Relaxed point defects in Sc2InN (Cmcm)

Each is one defect in a periodic cell, named by the atoms that it adds and removes. Nearby atoms may have rearranged, and its site needn't be the most stable one. Unless it was free, the lattice is the bulk crystal's, which may come from another functional.

One In vacancy (In11N12Sc24, net moment 6.2 μB), relaxed in r2SCAN:
47
Lattice="3.2647 0 -9.0292 9.794 0 0 -1.6323 -9.1455 4.5146" pbc="T T T"
In 4.902 -0.801 -7.925
In 8.162 -0.829 -7.901
In 11.421 -0.801 -7.877
Sc 3.28 -2.198 -5.659
Sc 6.526 -2.202 -5.668
Sc 9.783 -2.194 -5.652
Sc 3.264 -5.258 -5.647
Sc 6.529 -5.238 -5.64
Sc 9.796 -5.234 -5.644
N 4.893 -3.712 -5.647
N 8.164 -3.703 -5.647
N 11.429 -3.675 -5.618
Sc 1.632 -6.96 -3.386
Sc 4.885 -6.954 -3.375
Sc 8.174 -6.954 -3.397
N 3.257 -5.436 -3.387
N 6.529 -5.44 -3.386
N 9.801 -5.436 -3.385
Sc 1.632 -3.923 -3.386
Sc 4.888 -3.912 -3.388
Sc 8.171 -3.912 -3.384
In 4.85 -0.886 -3.388
In 8.209 -0.886 -3.384
N 1.63 -3.675 -1.154
In 3.215 -8.306 -1.109
In 6.577 -8.306 -1.109
Sc 9.795 -5.258 -1.125
Sc 3.262 -5.234 -1.128
Sc 6.529 -5.238 -1.132
N 4.895 -3.703 -1.125
N 8.166 -3.712 -1.125
Sc 3.276 -2.194 -1.12
Sc 6.533 -2.202 -1.104
Sc 9.778 -2.198 -1.113
In 9.794 -8.473 -0.935
Sc 1.621 -6.936 1.126
Sc 4.897 -6.945 1.129
Sc 8.173 -6.936 1.131
N 0 -5.413 1.129
N 3.267 -5.428 1.128
N 6.527 -5.428 1.13
Sc 1.634 -3.908 1.128
Sc 4.897 -3.913 1.129
Sc 8.16 -3.908 1.129
In 0 -8.473 3.192
In 3.217 -8.306 3.366
In 6.579 -8.306 3.366
